Relaxed structures: Im-3m Mo(100) on Fm-3m Ir(100)

4 cells of Mo(100) on 5 of Ir(100), with [010] along [01-3]; the film is strained by −3.8% and −3.8% in the plane and +2.3% along its normal. The learned potential PET-MAD placed the film on the substrate, for up to three pairs of terminations. DFT then relaxed up to 6 Å on each side of the interface, with the rest of the substrate held and the rest of the film rigid, and the same atoms of each slab alone.

The interface (Ir35Mo32), relaxed in r2SCAN+rVV10:
67
Lattice="2.71 5.4201 0 -5.4201 2.71 0 0 0 38.4" pbc="T T F"
Ir -2.705 2.704 6.836
Ir 0.005 2.704 6.836
Ir -2.705 5.414 6.836
Ir 0.005 5.414 6.836
Ir -2.705 8.124 6.836
Ir -1.352 1.351 8.66
Ir -4.062 4.062 8.66
Ir -1.352 4.062 8.66
Ir 1.358 4.062 8.66
Ir -1.352 6.772 8.66
Ir -2.709 2.709 10.588
Ir 0.001 2.709 10.588
Ir -2.709 5.419 10.588
Ir 0.001 5.419 10.588
Ir -2.709 8.129 10.588
Ir -1.355 1.355 12.52
Ir -4.065 4.065 12.52
Ir -1.355 4.065 12.52
Ir 1.355 4.065 12.52
Ir -1.355 6.775 12.52
Ir -2.71 2.71 14.424
Ir 0.007 2.71 14.439
Ir -2.71 5.426 14.439
Ir 0 5.414 14.44
Ir 2.704 5.42 14.439
Ir -1.373 1.377 16.334
Ir -4.046 4.043 16.334
Ir -1.377 4.047 16.334
Ir -1.332 6.794 16.334
Ir 1.356 4.065 16.353
Ir -0.011 0.04 18.21
Ir 0.013 2.671 18.21
Ir -2.67 5.432 18.21
Ir -0.039 5.408 18.21
Ir -2.709 2.71 18.581
Mo -1.591 0.801 20.297
Mo -0.8 3.828 20.297
Mo -3.828 4.619 20.297
Mo -1.907 7.012 20.297
Mo -2.709 2.711 21.926
Mo 1.356 4.066 21.973
Mo 0.001 1.355 22.137
Mo -1.354 5.42 22.137
Mo -0.692 3.415 23.679
Mo -3.414 4.728 23.68
Mo 0.706 6.113 23.679
Mo -2.016 7.426 23.679
Mo -2.709 2.711 25.245
Mo 0.001 1.355 25.277
Mo 1.356 4.066 25.253
Mo -1.354 5.421 25.277
Mo -0.677 3.388 26.902
Mo -3.387 4.743 26.902
Mo 0.678 6.098 26.902
Mo -2.032 7.453 26.902
Mo 0.001 1.355 28.492
Mo -2.709 2.711 28.492
Mo 1.356 4.066 28.492
Mo -1.354 5.42 28.492
Mo -0.674 3.387 30.178
Mo -3.384 4.742 30.178
Mo 0.681 6.097 30.178
Mo -2.029 7.452 30.178
Mo 0.011 1.355 31.633
Mo -2.699 2.71 31.633
Mo 1.366 4.065 31.633
Mo -1.344 5.42 31.633

The strained slab of Im-3m Mo(100) alone (Mo32), relaxed in r2SCAN+rVV10:
32
Lattice="2.71 5.4201 0 -5.4201 2.71 0 0 0 25.6" pbc="T T F"
Mo -0.616 3.203 7.221
Mo -3.448 4.932 7.221
Mo 0.616 6.288 7.221
Mo -1.972 7.268 7.221
Mo 0.003 1.349 8.741
Mo -2.713 2.721 8.741
Mo 1.352 4.076 8.741
Mo -1.352 5.414 8.741
Mo -0.677 3.389 10.383
Mo -3.388 4.747 10.383
Mo 0.677 6.102 10.383
Mo -2.032 7.454 10.383
Mo 0 1.356 11.959
Mo -2.711 2.714 11.96
Mo 1.354 4.069 11.96
Mo -1.355 5.422 11.959
Mo -0.678 3.39 13.622
Mo -3.388 4.745 13.622
Mo 0.677 6.1 13.622
Mo -2.033 7.455 13.622
Mo 0 1.357 15.212
Mo -2.71 2.713 15.212
Mo 1.355 4.068 15.212
Mo -1.355 5.423 15.212
Mo -0.675 3.389 16.898
Mo -3.385 4.744 16.898
Mo 0.68 6.099 16.898
Mo -2.03 7.454 16.898
Mo 0.01 1.357 18.353
Mo -2.7 2.712 18.353
Mo 1.365 4.067 18.353
Mo -1.345 5.422 18.353
